Relaxed surfaces of V4GaC3 (P63/mmc)

Miller indices refer to the conventional cell with roughly a = 2.9 Å, c = 22.4 Å. A slab's termination, or an adsorbate's site, needn't be the most stable one. Unless it was free, the lattice is the bulk crystal's, which may come from another functional.

A (10-10) slab with CO added as an adsorbate (C37Ga12OV48), relaxed in RPBE with the first 80 atoms held:
98
Lattice="5.8894 0 0 0 22.7397 0 0 0 26.4609" pbc="T T F"
Ga 0 17.055 6.14
Ga 2.945 17.055 6.14
V 1.472 14.922 7.11
V 4.417 14.922 7.11
V 1.472 19.188 7.11
V 4.417 19.188 7.11
C 0 13.735 7.652
C 2.945 13.735 7.652
C 0 20.375 7.652
C 2.945 20.375 7.652
V 1.472 12.626 8.719
V 4.417 12.626 8.719
Ga 1.472 17.055 8.677
Ga 4.417 17.055 8.677
V 1.472 21.484 8.719
V 4.417 21.484 8.719
C 0 0 9.43
C 2.945 0 9.43
C 0 11.37 9.43
C 2.945 11.37 9.43
V 0 14.891 9.43
V 2.945 14.891 9.43
V 0 19.218 9.43
V 2.945 19.218 9.43
V 1.472 1.243 10.28
V 4.417 1.243 10.28
V 1.472 10.127 10.28
V 4.417 10.127 10.28
C 1.472 13.832 10.28
C 4.417 13.832 10.28
C 1.472 20.278 10.28
C 4.417 20.278 10.28
C 0 2.462 11.13
C 2.945 2.462 11.13
C 0 8.908 11.13
C 2.945 8.908 11.13
V 0 12.613 11.13
V 2.945 12.613 11.13
Ga 0 17.055 11.13
Ga 2.945 17.055 11.13
V 0 21.497 11.13
V 2.945 21.497 11.13
C 1.472 0 11.98
C 4.417 0 11.98
V 1.472 3.521 11.98
V 4.417 3.521 11.98
V 1.472 7.849 11.98
V 4.417 7.849 11.98
C 1.472 11.37 11.98
C 4.417 11.37 11.98
V 1.472 14.891 11.98
V 4.417 14.891 11.98
V 1.472 19.218 11.98
V 4.417 19.218 11.98
V 0 1.243 12.831
V 2.945 1.243 12.831
Ga 0 5.685 12.831
Ga 2.945 5.685 12.831
V 0 10.127 12.831
V 2.945 10.127 12.831
C 0 13.832 12.831
C 2.945 13.832 12.831
C 0 20.278 12.831
C 2.945 20.278 12.831
C 1.472 2.462 13.681
C 4.417 2.462 13.681
C 1.472 8.908 13.681
C 4.417 8.908 13.681
V 1.472 12.613 13.681
V 4.417 12.613 13.681
V 1.472 21.497 13.681
V 4.417 21.497 13.681
C 0 0 14.531
C 2.945 0 14.531
V 0 3.521 14.531
V 2.945 3.521 14.531
V 0 7.849 14.531
V 2.945 7.849 14.531
C 0 11.37 14.531
C 2.945 11.37 14.531
V 4.417 1.251 15.241
V 1.472 10.114 15.242
V 4.417 10.111 15.243
V 1.472 1.27 15.253
Ga 1.472 5.653 15.307
Ga 4.417 5.681 15.273
C 0 2.365 16.296
C 2.944 2.366 16.297
C 0 9.008 16.307
C 2.945 9.008 16.307
V 4.417 3.535 16.844
V 1.472 7.821 16.848
V 4.417 7.82 16.853
V 1.472 3.532 16.978
Ga 0 5.714 17.806
Ga 2.944 5.714 17.806
C 1.463 3.17 18.942
O 1.458 2.92 20.08

A (10-10) slab with CO added as an adsorbate (C37Ga12OV48), relaxed in RPBE with the first 80 atoms held:
98
Lattice="5.8894 0 0 0 22.7397 0 0 0 26.4609" pbc="T T F"
Ga 0 17.055 6.14
Ga 2.945 17.055 6.14
V 1.472 14.922 7.11
V 4.417 14.922 7.11
V 1.472 19.188 7.11
V 4.417 19.188 7.11
C 0 13.735 7.652
C 2.945 13.735 7.652
C 0 20.375 7.652
C 2.945 20.375 7.652
V 1.472 12.626 8.719
V 4.417 12.626 8.719
Ga 1.472 17.055 8.677
Ga 4.417 17.055 8.677
V 1.472 21.484 8.719
V 4.417 21.484 8.719
C 0 0 9.43
C 2.945 0 9.43
C 0 11.37 9.43
C 2.945 11.37 9.43
V 0 14.891 9.43
V 2.945 14.891 9.43
V 0 19.218 9.43
V 2.945 19.218 9.43
V 1.472 1.243 10.28
V 4.417 1.243 10.28
V 1.472 10.127 10.28
V 4.417 10.127 10.28
C 1.472 13.832 10.28
C 4.417 13.832 10.28
C 1.472 20.278 10.28
C 4.417 20.278 10.28
C 0 2.462 11.13
C 2.945 2.462 11.13
C 0 8.908 11.13
C 2.945 8.908 11.13
V 0 12.613 11.13
V 2.945 12.613 11.13
Ga 0 17.055 11.13
Ga 2.945 17.055 11.13
V 0 21.497 11.13
V 2.945 21.497 11.13
C 1.472 0 11.98
C 4.417 0 11.98
V 1.472 3.521 11.98
V 4.417 3.521 11.98
V 1.472 7.849 11.98
V 4.417 7.849 11.98
C 1.472 11.37 11.98
C 4.417 11.37 11.98
V 1.472 14.891 11.98
V 4.417 14.891 11.98
V 1.472 19.218 11.98
V 4.417 19.218 11.98
V 0 1.243 12.831
V 2.945 1.243 12.831
Ga 0 5.685 12.831
Ga 2.945 5.685 12.831
V 0 10.127 12.831
V 2.945 10.127 12.831
C 0 13.832 12.831
C 2.945 13.832 12.831
C 0 20.278 12.831
C 2.945 20.278 12.831
C 1.472 2.462 13.681
C 4.417 2.462 13.681
C 1.472 8.908 13.681
C 4.417 8.908 13.681
V 1.472 12.613 13.681
V 4.417 12.613 13.681
V 1.472 21.497 13.681
V 4.417 21.497 13.681
C 0 0 14.531
C 2.945 0 14.531
V 0 3.521 14.531
V 2.945 3.521 14.531
V 0 7.849 14.531
V 2.945 7.849 14.531
C 0 11.37 14.531
C 2.945 11.37 14.531
V 1.469 1.257 15.246
V 1.472 10.114 15.24
V 4.416 10.119 15.236
V 4.414 1.266 15.252
Ga 1.469 5.644 15.314
Ga 4.429 5.655 15.304
C 0.011 2.338 16.207
C 2.951 2.383 16.313
C 2.935 9.028 16.305
C 5.882 9.013 16.304
V 4.392 7.847 16.842
V 1.471 7.83 16.851
V 1.456 3.46 16.98
V 4.488 3.53 16.995
Ga 2.944 5.695 17.804
Ga 5.828 5.824 17.804
C 5.691 3.268 18.491
O 0.824 2.952 19.084
